Relaxed point defects in InAl2P3 (Cc)

Each is one defect in a periodic cell, named by the atoms that it adds and removes. Nearby atoms may have rearranged, and its site needn't be the most stable one. Unless it was free, the lattice is the bulk crystal's, which may come from another functional.

One interstitial Fe atom (Al16FeIn8P24, charge +3, atomic moments summing to 4.2 μB), relaxed in HSE06:
49
Lattice="-5.7088 5.9586 6.4775 -5.7088 -5.9586 6.4775 8.0318 5.9586 6.4784" pbc="T T T"
P 0.057 1.073 2.533
In -1.162 -1.049 3.21
P -4.531 -2.842 5.636
P -4.723 0.979 5.609
P -1.069 -1.16 5.736
P -1.062 3.086 5.689
P 2.377 4.902 5.738
P -4.546 4.855 5.763
In -2.355 0.873 6.366
Al 1.281 2.941 6.378
Al -2.324 5.054 6.395
Al -5.72 -0.994 6.499
Al -5.714 2.948 6.483
Al 4.619 4.965 6.475
Fe -1.095 3.019 8.071
P -2.171 -3.128 8.834
P 1.169 2.863 8.826
P -2.329 4.925 8.841
P 4.475 4.993 8.843
P -5.821 -0.958 8.882
P -5.658 2.843 8.859
P -2.215 1.139 8.986
P 1.245 7.132 8.969
Al -6.837 -2.961 9.64
In -3.445 -1.132 9.705
Al -6.885 1.007 9.714
Al -3.417 6.996 9.724
Al 3.473 6.958 9.713
Al 0.065 0.908 9.78
Al -3.501 3.013 9.784
Al 3.517 3.047 9.751
In 0.132 5.086 9.835
P -6.936 1.003 12.08
P -0.072 0.987 12.119
P -3.334 3.117 12.128
P -3.474 6.903 12.083
P 0.108 9.076 12.105
P 0.065 4.857 12.302
In -4.557 1.044 12.932
In 2.324 1.035 12.95
Al -8.012 2.928 12.934
Al -1.114 2.934 12.967
Al -4.553 4.972 12.958
In -1.089 7.023 12.961
P -4.631 4.971 15.324
P -1.038 2.86 15.358
P -1.101 7.075 15.476
Al -5.677 3.04 16.213
In -2.242 4.934 16.191

One interstitial Fe atom (Al16FeIn8P24, charge +2, atomic moments summing to 3.6 μB), relaxed in HSE06:
49
Lattice="-5.7088 5.9586 6.4775 -5.7088 -5.9586 6.4775 8.0318 5.9586 6.4784" pbc="T T T"
P 0.063 1.087 2.53
In -1.15 -1.039 3.208
P -4.521 -2.84 5.64
P -4.717 0.978 5.606
P -1.072 -1.151 5.735
P -1.077 3.093 5.65
P -4.545 4.856 5.753
P 2.365 4.877 5.758
In -2.344 0.896 6.385
Al 1.244 2.935 6.422
Al -2.322 5.051 6.412
Al -5.721 -0.992 6.502
Al 4.609 4.968 6.479
Fe -1.102 3.032 8.059
P -2.177 -3.127 8.845
P -2.346 4.961 8.848
P 4.487 4.992 8.85
P -5.807 -0.964 8.881
P -5.655 2.845 8.855
P 1.218 2.844 8.866
P -2.234 1.105 8.993
P 1.243 7.122 8.973
Al -6.841 -2.953 9.646
In -3.422 -1.11 9.718
Al -6.876 1.001 9.71
Al 3.499 3.049 9.748
Al -3.411 6.985 9.733
Al 3.472 6.959 9.711
Al 0.057 0.929 9.755
Al -3.484 3.011 9.758
In 0.133 5.048 9.808
P -6.934 1.004 12.08
P -0.075 0.981 12.108
P -3.338 3.116 12.113
P -3.487 6.913 12.096
P 0.103 9.076 12.106
P 0.067 4.856 12.291
In -4.55 1.039 12.932
In 2.32 1.036 12.948
Al -8.004 2.932 12.943
Al -1.116 2.932 12.955
Al -4.554 4.968 12.958
In -1.095 7.014 12.96
Al 2.319 8.906 12.956
P -1.039 2.861 15.345
P -4.637 4.967 15.325
P -1.089 7.08 15.479
Al -5.681 3.033 16.21
In -2.244 4.939 16.182

One interstitial Fe atom (Al16FeIn8P24, charge +1, atomic moments summing to 2.9 μB), relaxed in HSE06:
49
Lattice="-5.7088 5.9586 6.4775 -5.7088 -5.9586 6.4775 8.0318 5.9586 6.4784" pbc="T T T"
P 0.069 1.091 2.513
In -1.139 -1.03 3.217
P -4.508 -2.844 5.632
P -4.707 0.982 5.607
P -1.076 3.102 5.604
P -1.081 -1.131 5.747
P -4.541 4.853 5.749
P 2.35 4.86 5.76
In -2.316 0.965 6.385
Al -2.305 5.003 6.416
Al -5.716 -0.991 6.488
Al 1.184 2.938 6.463
Al 4.595 4.97 6.477
Fe -1.132 3.059 8.115
P -2.181 -3.124 8.852
P -5.795 -0.969 8.863
P -5.659 2.842 8.859
P 1.275 2.829 8.87
P -2.36 4.954 8.852
P 4.499 4.997 8.851
P -2.235 1.121 8.991
P 1.231 7.105 8.987
Al -6.82 -2.949 9.672
In -3.407 -1.079 9.712
Al -6.865 0.986 9.713
Al 0.053 0.966 9.742
Al 3.502 3.044 9.732
Al -3.405 6.967 9.725
Al 3.467 6.962 9.711
Al -3.483 3.016 9.764
In 0.133 4.988 9.774
P -6.942 0.99 12.087
P -0.082 0.984 12.101
P -3.348 3.111 12.125
P -3.508 6.929 12.095
P 0.094 9.071 12.108
P 0.068 4.855 12.272
In -4.554 1.025 12.943
In 2.319 1.033 12.937
Al -7.995 2.934 12.948
Al -1.117 2.937 12.957
Al -4.557 4.975 12.96
In -1.115 7.004 12.957
Al 2.315 8.905 12.956
P -1.026 2.855 15.343
P -4.644 4.977 15.33
P -1.075 7.071 15.481
Al -5.681 3.032 16.207
In -2.246 4.929 16.177

One interstitial Fe atom (Al16FeIn8P24, atomic moments summing to 2.3 μB), loosely relaxed in HSE06:
49
Lattice="-5.7088 5.9586 6.4775 -5.7088 -5.9586 6.4775 8.0318 5.9586 6.4784" pbc="T T T"
P 0.067 1.11 2.514
In -1.12 -1.026 3.214
P -4.497 -2.848 5.646
P -4.695 0.98 5.61
P -1.086 3.097 5.576
P -1.083 -1.139 5.748
P -4.526 4.836 5.751
P 2.338 4.847 5.763
In -2.288 0.99 6.378
Al 1.126 2.945 6.498
Al -2.285 4.959 6.478
Al 4.583 4.97 6.478
Fe -1.05 3.136 8.097
P -2.188 -3.108 8.868
P -5.79 -0.963 8.855
P -5.658 2.83 8.863
P 1.313 2.783 8.879
P -2.43 4.983 8.853
P 4.511 4.995 8.857
P -2.197 1.175 8.965
P 1.226 7.077 9.003
Al -6.834 -2.933 9.68
In -3.387 -1.023 9.706
Al -6.871 0.979 9.722
Al 0.06 0.98 9.726
Al -3.465 3.043 9.741
Al 3.488 3.054 9.743
In 0.087 4.939 9.727
Al -3.406 6.966 9.735
Al 3.468 6.958 9.712
P -6.945 0.963 12.1
P -0.078 0.975 12.095
P -3.352 3.104 12.114
P -3.53 6.948 12.107
P 0.085 9.066 12.111
P 0.066 4.853 12.246
In 2.328 1.016 12.938
Al -1.119 2.934 12.941
In -4.554 1.018 12.953
Al -7.983 2.918 12.961
Al -4.556 4.973 12.955
Al 2.311 4.969 12.956
In -1.132 6.992 12.954
Al 2.31 8.9 12.957
P -1.033 2.857 15.328
P -4.654 4.964 15.328
P -1.08 7.074 15.484
Al -5.681 3.016 16.205
In -2.254 4.928 16.181

One interstitial Fe atom (Al16FeIn8P24, charge -1, atomic moments summing to 2.2 μB), loosely relaxed in HSE06:
49
Lattice="-5.7088 5.9586 6.4775 -5.7088 -5.9586 6.4775 8.0318 5.9586 6.4784" pbc="T T T"
P 0.069 1.108 2.515
In -1.117 -1.034 3.223
P -4.484 -2.841 5.649
P -4.705 0.97 5.608
P -1.059 3.09 5.576
P -4.516 4.835 5.748
P 2.345 4.848 5.738
P -1.079 -1.126 5.76
In -2.306 1.01 6.4
Al -5.71 2.943 6.479
Al 1.134 2.955 6.499
Al -2.284 4.929 6.491
Al 4.578 4.978 6.475
Fe -1.083 3.155 8.055
P -2.188 -3.105 8.873
P -5.829 -0.968 8.856
P -5.648 2.822 8.863
P 1.295 2.795 8.884
P -2.434 4.995 8.866
P 4.52 4.989 8.856
P -2.155 1.16 8.986
P 1.229 7.083 8.995
Al -6.842 -2.941 9.692
In -3.408 -1.012 9.667
Al -6.878 0.985 9.735
Al 0.062 0.972 9.733
Al -3.443 3.032 9.709
Al 3.473 3.059 9.743
In 0.055 4.963 9.726
Al 3.463 6.946 9.704
Al -3.4 6.974 9.74
P -6.951 0.954 12.112
P -0.072 0.978 12.105
P -3.35 3.104 12.099
P -3.529 6.951 12.112
P 0.087 9.066 12.119
P 0.063 4.839 12.25
In -4.546 1.017 12.938
In 2.34 1.021 12.933
Al -7.975 2.923 12.966
Al -1.133 2.925 12.953
Al -4.545 4.972 12.954
Al 2.306 4.961 12.959
In -1.136 6.983 12.952
P -1.035 2.841 15.337
P -4.645 4.959 15.33
P -1.077 7.09 15.485
Al -5.685 3.017 16.21
In -2.241 4.933 16.166

One interstitial Fe atom (Al16FeIn8P24, charge +4, atomic moments summing to 3.7 μB), relaxed in HSE06:
49
Lattice="-5.7088 5.9586 6.4775 -5.7088 -5.9586 6.4775 8.0318 5.9586 6.4784" pbc="T T T"
P 0.062 1.101 2.579
In -1.12 -1.03 3.239
P -4.677 0.985 5.629
P -1.102 3.11 5.64
P -4.496 -2.861 5.675
P -1.129 -1.093 5.782
P -4.526 4.866 5.838
P 2.35 4.885 5.775
Al 1.102 3.042 6.431
In -5.693 -4.919 6.509
Al -5.671 -0.981 6.482
In -2.283 1.038 6.474
Al -5.683 2.933 6.502
Al -2.261 4.983 6.489
Al 4.597 4.986 6.486
Fe 2.361 0.954 8.083
P -2.188 -3.069 8.89
P -5.829 -0.991 8.858
P -5.667 2.85 8.878
P 1.225 2.863 8.888
P -2.382 4.959 8.875
P 4.51 4.987 8.863
P -2.257 1.105 9.011
P 1.24 7.088 8.979
Al -6.825 -2.945 9.733
In -3.43 -1.016 9.712
Al -6.791 0.972 9.736
Al -3.436 3.007 9.724
In -0.018 5.055 9.738
Al 3.481 6.933 9.735
Al -3.374 6.96 9.65
Al 0.027 8.943 9.729
Al -0.054 1.011 9.786
Al 3.497 3.101 9.8
P -6.978 0.986 12.098
P -0.059 0.984 12.139
P -3.331 3.09 12.103
P 0.141 9.137 12.093
P 0.109 4.801 12.239
P -3.493 6.957 12.175
In -0.917 7 12.816
In -4.572 1.039 12.916
Al -4.592 4.893 12.868
Al -7.979 2.938 12.971
Al -1.124 2.928 12.963
P -1.005 2.799 15.337
P -4.61 5.039 15.326
P -1.148 7.052 15.445
In -2.149 4.777 16.313

One interstitial Fe atom (Al16FeIn8P24, charge -2), loosely relaxed in HSE06:
49
Lattice="-5.7088 5.9586 6.4775 -5.7088 -5.9586 6.4775 8.0318 5.9586 6.4784" pbc="T T T"
P 0.069 1.118 2.52
In -1.123 -1.023 3.223
P -4.656 0.982 5.627
P -1.07 3.114 5.628
P -4.476 -2.851 5.662
P -1.097 -1.128 5.747
P -4.518 4.86 5.719
P 2.344 4.792 5.781
Al -5.707 -0.988 6.484
In -2.238 1.019 6.482
Al 1.132 2.857 6.533
Al -5.702 2.952 6.471
Al -2.281 4.972 6.465
Al 4.593 4.969 6.465
Fe 1.885 0.856 7.904
P -2.36 4.991 8.849
P 4.517 5.005 8.85
P -2.172 -3.127 8.884
P -5.772 -0.98 8.866
P -5.602 2.858 8.864
P 1.325 2.862 8.901
P -2.215 1.119 9.008
P 1.22 7.064 9.023
Al 0.057 0.994 9.64
Al -6.837 -2.932 9.722
In -3.363 -1.038 9.729
Al -6.792 0.991 9.736
Al -3.383 3.033 9.728
Al 3.498 3.045 9.746
In 0.044 4.891 9.708
Al 3.466 6.966 9.72
Al -3.4 6.948 9.769
P -6.896 0.975 12.117
P -0.082 0.976 12.053
P -3.327 3.121 12.108
P -3.536 6.918 12.089
P 0.095 9.05 12.132
P 0.077 4.852 12.261
In 2.305 1.022 12.927
In -4.48 1.013 12.964
Al -7.958 2.928 12.979
Al -1.104 2.931 12.957
Al -4.577 4.972 12.963
In -1.165 6.976 13.008
P -4.701 4.941 15.312
P -1.035 2.879 15.352
P -0.974 7.121 15.543
In -2.291 5.003 16.1
Al -5.654 3.043 16.217
